Relaxed crystal structures

In6B (P63/mmc), relaxed in r2SCAN:
{"group": "P6_3/mmc", "cell": {"a": 11.051, "c": 3.186}, "sites": [["In", "6h", 0.1488, 0.2976, 0.25], ["In", "6h", 0.5714, 0.1428, 0.25], ["B", "2a", 0, 0, 0]]}

In6B (P-3m1), relaxed in r2SCAN:
{"group": "P-3m1", "cell": {"a": 3.324, "c": 138.541}, "sites": [["B", "2c", 0, 0, 0.0062], ["B", "6i", 0.5, 0.5, 0.0128], ["In", "2c", 0, 0, 0.0358], ["In", "2d", "2/3", "1/3", 0.0557], ["In", "2d", "1/3", "2/3", 0.075], ["In", "2d", "2/3", "1/3", 0.0949], ["In", "2c", 0, 0, 0.1148], ["In", "2d", "1/3", "2/3", 0.1345], ["In", "2d", "2/3", "1/3", 0.1542], ["In", "2c", 0, 0, 0.174], ["In", "2d", "1/3", "2/3", 0.1938], ["In", "2d", "2/3", "1/3", 0.2135], ["In", "2c", 0, 0, 0.2332], ["In", "2d", "1/3", "2/3", 0.253], ["In", "2d", "2/3", "1/3", 0.2728], ["In", "2c", 0, 0, 0.2925], ["In", "2d", "1/3", "2/3", 0.3123], ["In", "2d", "2/3", "1/3", 0.332], ["In", "2c", 0, 0, 0.3518], ["In", "2d", "1/3", "2/3", 0.3716], ["In", "2d", "2/3", "1/3", 0.3913], ["In", "2c", 0, 0, 0.4111], ["In", "2d", "1/3", "2/3", 0.4308], ["In", "2d", "2/3", "1/3", 0.4506], ["In", "2c", 0, 0, 0.4704], ["In", "2d", "1/3", "2/3", 0.4901]]}

In6B (C2/m), relaxed in r2SCAN:
{"group": "C2/m", "cell": {"a": 5.827, "b": 10.04, "c": 57.356, "beta": 89.72}, "sites": [["B", "4g", 0, 0.1639, 0], ["B", "4g", 0, 0.3355, 0], ["B", "8j", 0.2502, 0.0812, 0], ["B", "4e", 0.25, 0.25, 0], ["In", "4i", 0.0096, 0, 0.0412], ["In", "8j", 0.0095, 0.3368, 0.0546], ["In", "4i", 0.6957, 0, 0.1005], ["In", "8j", 0.6801, 0.3373, 0.1004], ["In", "4i", 0.356, 0, 0.1466], ["In", "8j", 0.3525, 0.3317, 0.1469], ["In", "4i", 0.0259, 0, 0.193], ["In", "8j", 0.0255, 0.3338, 0.1934], ["In", "4i", 0.7131, 0, 0.2405], ["In", "8j", 0.712, 0.3334, 0.2405], ["In", "4i", 0.4052, 0, 0.2878], ["In", "8j", 0.4051, 0.3333, 0.288], ["In", "4i", 0.0929, 0, 0.3349], ["In", "8j", 0.0929, 0.3338, 0.335], ["In", "4i", 0.7773, 0, 0.3821], ["In", "8j", 0.7774, 0.3334, 0.382], ["In", "4i", 0.4647, 0, 0.4293], ["In", "8j", 0.4648, 0.3333, 0.4293], ["In", "4i", 0.1562, 0, 0.4765], ["In", "8j", 0.1559, 0.3334, 0.4765]]}

In6B (C2/m), relaxed in r2SCAN:
{"group": "C2/m", "cell": {"a": 5.812, "b": 10.084, "c": 57.182, "beta": 93.18}, "sites": [["B", "2a", 0, 0, 0], ["B", "2b", 0, 0.5, 0], ["B", "4g", 0, 0.1722, 0], ["B", "8j", 0.2584, 0.0861, 0], ["B", "4e", 0.25, 0.25, 0], ["In", "4i", 0.026, 0, 0.0574], ["In", "8j", 0.0194, 0.3331, 0.044], ["In", "4i", 0.6824, 0, 0.0989], ["In", "8j", 0.7131, 0.3225, 0.0995], ["In", "4i", 0.3866, 0, 0.1459], ["In", "8j", 0.3928, 0.3361, 0.1461], ["In", "4i", 0.0786, 0, 0.1934], ["In", "8j", 0.078, 0.3335, 0.1924], ["In", "4i", 0.7627, 0, 0.2399], ["In", "8j", 0.765, 0.3326, 0.2399], ["In", "4i", 0.444, 0, 0.2873], ["In", "8j", 0.4445, 0.3335, 0.2874], ["In", "4i", 0.1233, 0, 0.3345], ["In", "8j", 0.1234, 0.3333, 0.3346], ["In", "4i", 0.8005, 0, 0.3818], ["In", "8j", 0.8006, 0.3334, 0.3819], ["In", "4i", 0.4787, 0, 0.4291], ["In", "8j", 0.4788, 0.3333, 0.4292], ["In", "4i", 0.159, 0, 0.4764], ["In", "8j", 0.159, 0.3334, 0.4765]]}

In6B (P-1), relaxed in r2SCAN:
{"group": "P-1", "cell": {"a": 5.855, "b": 4.444, "c": 55.912, "alpha": 96.25, "beta": 95.21, "gamma": 70.75}, "sites": [["B", "2i", 0.1399, 0.4062, -0.0073], ["B", "2i", 0.0496, 0.811, 0.0037], ["B", "2i", 0.6492, 0.4066, -0.0007], ["B", "2i", 0.5534, 0.8056, -0.0012], ["In", "2i", 0.3142, 0.0079, 0.0389], ["In", "2i", 0.9003, 0.6289, 0.0519], ["In", "2i", 0.4679, 0.5159, 0.0754], ["In", "2i", 0.9779, 0.0828, 0.0928], ["In", "2i", 0.4807, 1.0878, 0.1153], ["In", "2i", -0.0124, 0.6255, 0.1321], ["In", "2i", 1.024, 0.1638, 0.1719], ["In", "2i", 0.5055, 0.6257, 0.1545], ["In", "2i", 1.0537, 0.6988, 0.2115], ["In", "2i", 0.5411, 0.1677, 0.1942], ["In", "2i", 0.08, 0.2398, 0.2513], ["In", "2i", 0.568, 0.7122, 0.2338], ["In", "2i", 0.1093, 0.7804, 0.2909], ["In", "2i", 0.5958, 0.2529, 0.2734], ["In", "2i", 0.6236, 0.7965, 0.3129], ["In", "2i", 0.1364, 0.3222, 0.3304], ["In", "2i", 0.6511, 0.3382, 0.3524], ["In", "2i", 0.1641, 0.8644, 0.3701], ["In", "2i", 0.6788, 0.881, 0.3921], ["In", "2i", 0.1913, 0.4053, 0.4098], ["In", "2i", 1.2164, -0.0516, 0.4494], ["In", "2i", 0.705, 0.4249, 0.4318], ["In", "2i", 0.2424, 0.492, 0.4891], ["In", "2i", 0.7302, -0.0326, 0.4713]]}

In (I41/amd), relaxed in r2SCAN:
{"group": "I4_1/amd", "origin": 1, "cell": {"a": 3.118, "c": 11.128}, "sites": [["In", "4a", 0, 0, 0]]}

In6B (Pm), relaxed in r2SCAN:
{"group": "Pm", "cell": {"a": 5.167, "b": 4.702, "c": 76.21, "beta": 91.96}, "sites": [["B", "1a", 0.1449, 0, 0.0191], ["B", "1a", 0.333, 0, 0], ["B", "2c", 0.1493, 0.3144, 0.0057], ["B", "2c", 0.843, 0.3163, 0.9925], ["B", "2c", 0.1431, 0.1786, 0.9842], ["B", "2c", 0.8566, 0.1759, 0.0141], ["B", "1a", 0.6584, 0, 0.999], ["In", "1a", 0.349, 0, 0.0462], ["In", "1b", 0.6464, 0.5, 0.0318], ["In", "1a", 0.8272, 0, 0.07], ["In", "1b", 0.2368, 0.5, 0.0705], ["In", "1a", 0.2588, 0, 0.1009], ["In", "1b", 0.711, 0.5, 0.0977], ["In", "1a", 0.7467, 0, 0.1278], ["In", "1b", 0.1861, 0.5, 0.1284], ["In", "1a", 0.2844, 0, 0.1566], ["In", "1b", 0.7348, 0.5, 0.1572], ["In", "1a", 0.8015, 0, 0.1855], ["In", "1b", 0.2564, 0.5, 0.1855], ["In", "1a", 0.3063, 0, 0.2141], ["In", "1b", 0.7631, 0.5, 0.2142], ["In", "1a", 0.8207, 0, 0.243], ["In", "1b", 0.2793, 0.5, 0.2429], ["In", "1a", 0.3341, 0, 0.2716], ["In", "1b", 0.7945, 0.5, 0.2715], ["In", "1a", 0.8404, 0, 0.3003], ["In", "1b", 0.3014, 0.5, 0.3003], ["In", "1a", 0.3522, 0, 0.3291], ["In", "1b", 0.8127, 0.5, 0.329], ["In", "1a", 0.8661, 0, 0.3578], ["In", "1b", 0.3279, 0.5, 0.3578], ["In", "1a", 0.3796, 0, 0.3865], ["In", "1b", 0.8405, 0.5, 0.3865], ["In", "1a", 0.8923, 0, 0.4153], ["In", "1b", 0.3536, 0.5, 0.4153], ["In", "1a", 0.4076, 0, 0.444], ["In", "1b", 0.8697, 0.5, 0.444], ["In", "1a", 0.9234, 0, 0.4728], ["In", "1b", 0.385, 0.5, 0.4728], ["In", "1a", 0.4377, 0, 0.5016], ["In", "1b", 0.8992, 0.5, 0.5016], ["In", "1a", 0.9511, 0, 0.5303], ["In", "1b", 0.4131, 0.5, 0.5304], ["In", "1a", 0.464, 0, 0.5591], ["In", "1b", 0.9251, 0.5, 0.5591], ["In", "1a", -0.0235, 0, 0.5879], ["In", "1b", 0.4381, 0.5, 0.5878], ["In", "1a", 0.4853, 0, 0.6167], ["In", "1b", -0.0528, 0.5, 0.6166], ["In", "1a", -0.0082, 0, 0.6454], ["In", "1b", 0.4535, 0.5, 0.6453], ["In", "1a", 0.5026, 0, 0.6741], ["In", "1b", -0.0377, 0.5, 0.6741], ["In", "1a", 0.0053, 0, 0.703], ["In", "1b", 0.4653, 0.5, 0.7028], ["In", "1a", 0.5076, 0, 0.7316], ["In", "1b", -0.0333, 0.5, 0.7316], ["In", "1a", 0.0181, 0, 0.7604], ["In", "1b", 0.4768, 0.5, 0.7602], ["In", "1a", 0.5228, 0, 0.7891], ["In", "1b", -0.0194, 0.5, 0.7892], ["In", "1a", 0.0212, 0, 0.8181], ["In", "1b", 0.4773, 0.5, 0.8174], ["In", "1a", 0.531, 0, 0.8462], ["In", "1b", -0.0187, 0.5, 0.8466], ["In", "1a", 0.0198, 0, 0.8766], ["In", "1b", 0.4773, 0.5, 0.8743], ["In", "1a", 0.502, 0, 0.904], ["In", "1b", -0.0724, 0.5, 0.9048], ["In", "1a", 0.0281, 0, 0.9314], ["In", "1b", 0.4561, 0.5, 0.9313], ["In", "1a", 0.7873, 0, 0.9662], ["In", "1b", 0.4066, 0.5, 0.9696]]}

In6B (Cm), relaxed in r2SCAN:
{"group": "Cm", "cell": {"a": 8.804, "b": 5.11, "c": 88.424, "beta": 89.83}, "sites": [["B", "4b", 0.161, 0.3236, 0], ["B", "4b", 0.8243, 0.2974, 0.0091], ["B", "4b", -0.01, 0.1755, -0.0008], ["B", "4b", -0.1696, 0.3211, 0.9893], ["B", "2a", 0.7295, 0, 0.0156], ["B", "2a", 0.9234, 0, 1.0152], ["B", "2a", -0.0714, 0, 0.9834], ["In", "2a", 0.1397, 0, 0.0289], ["In", "2a", 0.7264, 0, 0.0431], ["In", "2a", 0.2986, 0, 0.0603], ["In", "2a", 0.5984, 0, 0.074], ["In", "2a", 0.131, 0, 0.0909], ["In", "2a", 0.819, 0, 0.101], ["In", "2a", 0.3083, 0, 0.1202], ["In", "2a", 0.6204, 0, 0.1296], ["In", "2a", 0.1186, 0, 0.1492], ["In", "2a", 0.806, 0, 0.1586], ["In", "2a", 0.3072, 0, 0.1782], ["In", "2a", 0.6184, 0, 0.1878], ["In", "2a", 0.1172, 0, 0.2073], ["In", "2a", 0.8054, 0, 0.2168], ["In", "2a", 0.3039, 0, 0.2364], ["In", "2a", 0.6153, 0, 0.2459], ["In", "2a", 0.1151, 0, 0.2655], ["In", "2a", 0.8029, 0, 0.275], ["In", "2a", 0.3024, 0, 0.2946], ["In", "2a", 0.6137, 0, 0.3041], ["In", "2a", 0.1132, 0, 0.3236], ["In", "2a", 0.8013, 0, 0.3331], ["In", "2a", 0.3007, 0, 0.3527], ["In", "2a", 0.612, 0, 0.3622], ["In", "2a", 0.1118, 0, 0.3818], ["In", "2a", 0.7999, 0, 0.3913], ["In", "2a", 0.299, 0, 0.4109], ["In", "2a", 0.6104, 0, 0.4204], ["In", "2a", 0.1097, 0, 0.4399], ["In", "2a", 0.7979, 0, 0.4494], ["In", "2a", 0.2971, 0, 0.469], ["In", "2a", 0.6085, 0, 0.4785], ["In", "2a", 0.1078, 0, 0.4981], ["In", "2a", 0.7959, 0, 0.5076], ["In", "2a", 0.2954, 0, 0.5272], ["In", "2a", 0.6067, 0, 0.5367], ["In", "2a", 0.1063, 0, 0.5562], ["In", "2a", 0.7943, 0, 0.5657], ["In", "2a", 0.2938, 0, 0.5853], ["In", "2a", 0.6051, 0, 0.5948], ["In", "2a", 0.1046, 0, 0.6144], ["In", "2a", 0.7926, 0, 0.6239], ["In", "2a", 0.2922, 0, 0.6435], ["In", "2a", 0.6036, 0, 0.653], ["In", "2a", 0.1026, 0, 0.6725], ["In", "2a", 0.7907, 0, 0.682], ["In", "2a", 0.2908, 0, 0.7016], ["In", "2a", 0.602, 0, 0.7111], ["In", "2a", 0.1016, 0, 0.7307], ["In", "2a", 0.7898, 0, 0.7402], ["In", "2a", 0.2885, 0, 0.7598], ["In", "2a", 0.6001, 0, 0.7692], ["In", "2a", 0.0996, 0, 0.7889], ["In", "2a", 0.7873, 0, 0.7983], ["In", "2a", 0.2878, 0, 0.8179], ["In", "2a", 0.599, 0, 0.8275], ["In", "2a", 0.0973, 0, 0.8469], ["In", "2a", 0.7857, 0, 0.8565], ["In", "2a", 0.2874, 0, 0.8759], ["In", "2a", 0.5973, 0, 0.8857], ["In", "2a", 0.1025, 0, 0.9048], ["In", "2a", 0.7911, 0, 0.9143], ["In", "2a", 0.2758, 0, 0.9342], ["In", "2a", 0.5905, 0, 0.9423], ["In", "2a", 0.074, 0, 0.9617], ["In", "2a", 0.6826, 0, 0.9748]]}

In (Cmce), relaxed in r2SCAN:
{"group": "Cmce", "cell": {"a": 5.137, "b": 8.716, "c": 5.159}, "sites": [["In", "8f", 0, 0.1563, 0.0846]]}

In6B (Cm), relaxed in r2SCAN:
{"group": "Cm", "cell": {"a": 8.693, "b": 5.011, "c": 90.765, "beta": 91.19}, "sites": [["B", "4b", 0.943, 0.1716, 0.0151], ["B", "4b", 0.0887, 0.3016, 0.0037], ["B", "2a", 0.7949, 0, 0.0048], ["B", "2a", 0.1763, 0, 0.9974], ["B", "4b", 0.8884, 0.2989, 0.9976], ["B", "4b", 0.0411, 0.169, 0.9858], ["B", "2a", 0.8672, 0, 0.9864], ["In", "2a", 0.0413, 0, 0.0387], ["In", "2a", 0.3477, 0, 0.0316], ["In", "2a", -0.1857, 0, 0.0616], ["In", "2a", 0.4977, 0, 0.0677], ["In", "2a", 0.0251, 0, 0.0893], ["In", "2a", 0.3399, 0, 0.0986], ["In", "2a", -0.1501, 0, 0.1185], ["In", "2a", 0.5386, 0, 0.1277], ["In", "2a", 0.0435, 0, 0.1476], ["In", "2a", 0.3591, 0, 0.1568], ["In", "2a", -0.1399, 0, 0.1765], ["In", "2a", 0.5495, 0, 0.1859], ["In", "2a", 0.055, 0, 0.2054], ["In", "2a", 0.3696, 0, 0.2149], ["In", "2a", -0.1261, 0, 0.2343], ["In", "2a", 0.5636, 0, 0.2438], ["In", "2a", 0.0667, 0, 0.2632], ["In", "2a", 0.3813, 0, 0.2727], ["In", "2a", -0.1139, 0, 0.2921], ["In", "2a", 0.5756, 0, 0.3016], ["In", "2a", 0.0798, 0, 0.321], ["In", "2a", 0.3944, 0, 0.3304], ["In", "2a", -0.1016, 0, 0.3498], ["In", "2a", 0.588, 0, 0.3593], ["In", "2a", 0.0924, 0, 0.3787], ["In", "2a", 0.4069, 0, 0.3882], ["In", "2a", -0.0889, 0, 0.4076], ["In", "2a", 0.6007, 0, 0.4171], ["In", "2a", 0.105, 0, 0.4365], ["In", "2a", 0.4196, 0, 0.446], ["In", "2a", -0.0759, 0, 0.4654], ["In", "2a", 0.6137, 0, 0.4749], ["In", "2a", 0.1179, 0, 0.4942], ["In", "2a", 0.4324, 0, 0.5037], ["In", "2a", -0.0633, 0, 0.5231], ["In", "2a", 0.6263, 0, 0.5326], ["In", "2a", 0.1311, 0, 0.552], ["In", "2a", 0.4456, 0, 0.5615], ["In", "2a", -0.0503, 0, 0.5809], ["In", "2a", 0.6394, 0, 0.5904], ["In", "2a", 0.1438, 0, 0.6097], ["In", "2a", 0.4583, 0, 0.6192], ["In", "2a", -0.0368, 0, 0.6386], ["In", "2a", 0.6527, 0, 0.6481], ["In", "2a", 0.1569, 0, 0.6675], ["In", "2a", 0.4716, 0, 0.677], ["In", "2a", -0.0243, 0, 0.6964], ["In", "2a", 0.6653, 0, 0.7059], ["In", "2a", 0.1699, 0, 0.7253], ["In", "2a", 0.4844, 0, 0.7348], ["In", "2a", -0.0108, 0, 0.7542], ["In", "2a", 0.6786, 0, 0.7637], ["In", "2a", 0.1827, 0, 0.7832], ["In", "2a", 0.4976, 0, 0.7926], ["In", "2a", 0.0019, 0, 0.8122], ["In", "2a", 0.6912, 0, 0.8215], ["In", "2a", 0.1975, 0, 0.8411], ["In", "2a", 0.5121, 0, 0.8506], ["In", "2a", 0.0172, 0, 0.87], ["In", "2a", 0.7074, 0, 0.8796], ["In", "2a", 0.2001, 0, 0.8995], ["In", "2a", 0.5181, 0, 0.9084], ["In", "2a", 0.029, 0, 0.9291], ["In", "2a", 0.7085, 0, 0.9382], ["In", "2a", 0.3291, 0, 0.9558], ["In", "2a", 0.6479, 0, 0.9706]]}

In5B6 (C2/m), relaxed in r2SCAN:
{"group": "C2/m", "cell": {"a": 8.473, "b": 4.887, "c": 18.246, "beta": 82.5}, "sites": [["B", "8j", 0.9202, 0.1758, 0.0752], ["B", "4i", 0.0957, 0, 0.075], ["B", "8j", 0.0929, 0.2939, 0.0174], ["B", "4i", 0.7993, 0, 0.0172], ["In", "4i", 0.2896, 0, 0.1552], ["In", "4i", 0.5975, 0, 0.2333], ["In", "4i", 0.2079, 0, 0.3201], ["In", "4i", 0.8671, 0, 0.3705], ["In", "4i", 0.3473, 0, 0.4754]]}

In6B (Cm), relaxed in r2SCAN:
{"group": "Cm", "cell": {"a": 8.745, "b": 5.092, "c": 65.522, "beta": 93.71}, "sites": [["B", "4b", 0, 0.1686, 0], ["B", "4b", 0.1648, 0.3334, 0.0015], ["B", "4b", 0.8325, 0.3375, 0.0008], ["B", "2a", 0.5026, 0, 0.012], ["B", "2a", 0.8296, 0, 0.9999], ["In", "2a", 0.1243, 0, 0.0416], ["In", "2a", 0.4493, 0, 0.0491], ["In", "2a", 0.9122, 0, 0.0773], ["In", "2a", 0.6095, 0, 0.0914], ["In", "2a", 0.1283, 0, 0.1171], ["In", "2a", 0.4456, 0, 0.1308], ["In", "2a", 0.9629, 0, 0.1568], ["In", "2a", 0.6574, 0, 0.17], ["In", "2a", 0.1674, 0, 0.1964], ["In", "2a", 0.4866, 0, 0.2093], ["In", "2a", 0.9995, 0, 0.2359], ["In", "2a", 0.6933, 0, 0.2489], ["In", "2a", 0.207, 0, 0.2754], ["In", "2a", 0.5258, 0, 0.2885], ["In", "2a", 1.0386, 0, 0.315], ["In", "2a", 0.7325, 0, 0.328], ["In", "2a", 0.2452, 0, 0.3545], ["In", "2a", 0.564, 0, 0.3676], ["In", "2a", 0.0763, 0, 0.3941], ["In", "2a", 0.7703, 0, 0.4072], ["In", "2a", 0.2834, 0, 0.4336], ["In", "2a", 0.6022, 0, 0.4467], ["In", "2a", 0.1149, 0, 0.4732], ["In", "2a", 0.8087, 0, 0.4863], ["In", "2a", 0.3216, 0, 0.5127], ["In", "2a", 0.6403, 0, 0.5258], ["In", "2a", 0.1532, 0, 0.5523], ["In", "2a", 0.8471, 0, 0.5654], ["In", "2a", 0.3598, 0, 0.5918], ["In", "2a", 0.6785, 0, 0.6049], ["In", "2a", 0.1921, 0, 0.6314], ["In", "2a", 0.886, 0, 0.6445], ["In", "2a", 0.3981, 0, 0.671], ["In", "2a", 0.7171, 0, 0.684], ["In", "2a", 0.2294, 0, 0.7106], ["In", "2a", 0.9232, 0, 0.7237], ["In", "2a", 0.436, 0, 0.7502], ["In", "2a", 0.7551, 0, 0.7633], ["In", "2a", 0.2681, 0, 0.7899], ["In", "2a", 0.9616, 0, 0.8028], ["In", "2a", 0.4778, 0, 0.8294], ["In", "2a", 0.7963, 0, 0.8425], ["In", "2a", 0.3073, 0, 0.8688], ["In", "2a", 1.0027, 0, 0.8825], ["In", "2a", 0.502, 0, 0.909], ["In", "2a", 0.8237, 0, 0.9227], ["In", "2a", 0.3905, 0, 0.9522], ["In", "2a", 1.0704, 0, 0.9618]]}

In6B (P1), relaxed in r2SCAN:
{"group": "P1", "cell": {"a": 5.136, "b": 5.1, "c": 89.049, "alpha": 89.87, "beta": 89.24, "gamma": 58.26}, "sites": [["B", "1a", 0.984, 0.344, 0.9997], ["B", "1a", 0.3486, 0.979, 0.9999], ["B", "1a", 0.6645, 0.0115, 0.0004], ["B", "1a", 0.0171, 0.6583, 0.0006], ["B", "1a", 0.6749, 0.3196, 0.0103], ["B", "1a", 0.3242, 0.6714, 0.01], ["B", "1a", 0.6969, 0.3117, 0.9903], ["B", "1a", 0.3153, 0.6844, 0.99], ["B", "1a", 0.9065, 0.9138, 0.0156], ["B", "1a", 0.1038, 0.0902, 0.9846], ["B", "1a", 0.9095, 0.9008, 0.9845], ["In", "1a", 0.1632, 0.1376, 0.0263], ["In", "1a", 0.8371, 0.7499, 0.0392], ["In", "1a", 0.3413, 0.7671, 0.0578], ["In", "1a", 0.6686, 0.1361, 0.0679], ["In", "1a", 0.1722, 0.1286, 0.0871], ["In", "1a", 0.8621, 0.7553, 0.0967], ["In", "1a", 0.3581, 0.7571, 0.116], ["In", "1a", 0.6652, 0.1309, 0.1257], ["In", "1a", 0.1606, 0.1326, 0.145], ["In", "1a", 0.8492, 0.7601, 0.1548], ["In", "1a", 0.3442, 0.7613, 0.174], ["In", "1a", 0.6497, 0.1356, 0.1838], ["In", "1a", 0.1443, 0.1378, 0.203], ["In", "1a", 0.8336, 0.7651, 0.2128], ["In", "1a", 0.3284, 0.7666, 0.232], ["In", "1a", 0.6338, 0.1414, 0.2418], ["In", "1a", 0.1284, 0.143, 0.261], ["In", "1a", 0.817, 0.7703, 0.2708], ["In", "1a", 0.311, 0.7736, 0.29], ["In", "1a", 0.6165, 0.1481, 0.2998], ["In", "1a", 0.1109, 0.1506, 0.3189], ["In", "1a", 0.8, 0.7779, 0.3288], ["In", "1a", 0.2941, 0.7804, 0.3479], ["In", "1a", 0.6, 0.1551, 0.3577], ["In", "1a", 0.0944, 0.1573, 0.3769], ["In", "1a", 0.7832, 0.7847, 0.3867], ["In", "1a", 0.2778, 0.7867, 0.4058], ["In", "1a", 0.5832, 0.1615, 0.4157], ["In", "1a", 0.078, 0.1633, 0.4348], ["In", "1a", 0.7667, 0.7906, 0.4447], ["In", "1a", 0.2612, 0.7929, 0.4638], ["In", "1a", 0.5669, 0.1677, 0.4736], ["In", "1a", 0.0612, 0.1703, 0.4928], ["In", "1a", 0.7502, 0.7976, 0.5026], ["In", "1a", 0.2446, 0.8, 0.5217], ["In", "1a", 0.5501, 0.1748, 0.5316], ["In", "1a", 0.0445, 0.1772, 0.5507], ["In", "1a", 0.7335, 0.8046, 0.5605], ["In", "1a", 0.2281, 0.8067, 0.5797], ["In", "1a", 0.5338, 0.1815, 0.5895], ["In", "1a", 0.0284, 0.1836, 0.6087], ["In", "1a", 0.7171, 0.811, 0.6185], ["In", "1a", 0.2116, 0.8131, 0.6376], ["In", "1a", 0.5174, 0.1878, 0.6475], ["In", "1a", 0.0119, 0.1899, 0.6666], ["In", "1a", 0.7011, 0.8174, 0.6764], ["In", "1a", 0.1956, 0.8195, 0.6956], ["In", "1a", 0.5014, 0.1941, 0.7054], ["In", "1a", -0.0049, 0.1978, 0.7246], ["In", "1a", 0.6839, 0.8251, 0.7344], ["In", "1a", 0.1787, 0.8273, 0.7536], ["In", "1a", 0.4837, 0.2022, 0.7634], ["In", "1a", -0.0215, 0.2034, 0.7826], ["In", "1a", 0.6679, 0.831, 0.7924], ["In", "1a", 0.1623, 0.8335, 0.8116], ["In", "1a", 0.4677, 0.2082, 0.8214], ["In", "1a", -0.0367, 0.2099, 0.8406], ["In", "1a", 0.6518, 0.8378, 0.8505], ["In", "1a", 0.1445, 0.8412, 0.8697], ["In", "1a", 0.4527, 0.2158, 0.8795], ["In", "1a", -0.0447, 0.2084, 0.899], ["In", "1a", 0.6382, 0.8389, 0.9084], ["In", "1a", 0.1321, 0.8441, 0.9284], ["In", "1a", 0.4571, 0.2129, 0.9375], ["In", "1a", -0.0812, 0.2796, 0.957], ["In", "1a", 0.5689, 0.9015, 0.9682]]}

In6B (Imm2), relaxed in r2SCAN:
{"group": "Imm2", "cell": {"a": 3.213, "b": 22.625, "c": 18.474}, "sites": [["B", "2a", 0, 0, 0.0411], ["B", "2b", 0, 0.5, 0.543], ["B", "4c", 0.2504, 0, 0.957], ["In", "2a", 0, 0, 0.2372], ["In", "2a", 0, 0, 0.4078], ["In", "2a", 0, 0, 0.5929], ["In", "2a", 0, 0, 0.7643], ["In", "4d", 0, 0.1704, 0.0009], ["In", "4d", 0, 0.1997, 0.2032], ["In", "4d", 0, 0.2177, 0.4132], ["In", "4d", 0, 0.217, 0.587], ["In", "4d", 0, 0.2001, 0.7959], ["In", "4d", 0, 0.3949, 0], ["In", "4d", 0, 0.3871, 0.1811], ["In", "4d", 0, 0.4078, 0.3751], ["In", "4d", 0, 0.4088, 0.6261], ["In", "4d", 0, 0.3865, 0.8194]]}

In6B (Pmmn), relaxed in r2SCAN:
{"group": "Pmmn", "origin": 1, "cell": {"a": 4.547, "b": 3.288, "c": 89.144}, "sites": [["B", "4e", 0, 0.2515, 0.9876], ["B", "4f", 0.3161, 0, 0.9957], ["In", "2a", 0, 0, 0.0407], ["In", "2a", 0, 0, 0.0791], ["In", "2a", 0, 0, 0.1175], ["In", "2a", 0, 0, 0.1571], ["In", "2a", 0, 0, 0.1961], ["In", "2a", 0, 0, 0.2355], ["In", "2a", 0, 0, 0.2746], ["In", "2a", 0, 0, 0.3138], ["In", "2a", 0, 0, 0.3529], ["In", "2a", 0, 0, 0.3922], ["In", "2a", 0, 0, 0.4314], ["In", "2a", 0, 0, 0.4707], ["In", "2a", 0, 0, 0.5097], ["In", "2a", 0, 0, 0.549], ["In", "2a", 0, 0, 0.5882], ["In", "2a", 0, 0, 0.6274], ["In", "2a", 0, 0, 0.6666], ["In", "2a", 0, 0, 0.7058], ["In", "2a", 0, 0, 0.7451], ["In", "2a", 0, 0, 0.7842], ["In", "2a", 0, 0, 0.8235], ["In", "2a", 0, 0, 0.8626], ["In", "2a", 0, 0, 0.902], ["In", "2a", 0, 0, 0.9403]]}

In6B (P-1), relaxed in r2SCAN:
{"group": "P-1", "cell": {"a": 3.243, "b": 3.262, "c": 73.216, "alpha": 89.68, "beta": 88.58, "gamma": 60.28}, "sites": [["In", "2i", 0.111, 0.4691, 0.3604], ["In", "2i", 0.0786, 0.48, 0.402], ["In", "2i", 0.2328, 0.4448, 0.2019], ["In", "2i", 0.2016, 0.4558, 0.2435], ["In", "2i", 0.0373, 0.9092, 0.8772], ["In", "2i", 0.0704, 0.8914, 0.8359], ["In", "2i", 0.3007, 0.2387, 0.9572], ["In", "2i", 0.1598, 0.8803, 0.719], ["In", "2i", 0.1871, 0.8734, 0.6773], ["In", "2i", 0.3181, 0.8341, 0.5188], ["In", "2i", 0.2846, 0.8512, 0.5603], ["In", "2i", 0.6554, 0.7652, 0.0852], ["B", "2i", 0.2466, 0.7509, 0.0053], ["B", "2i", 0.2552, 0.2479, 0.993]]}
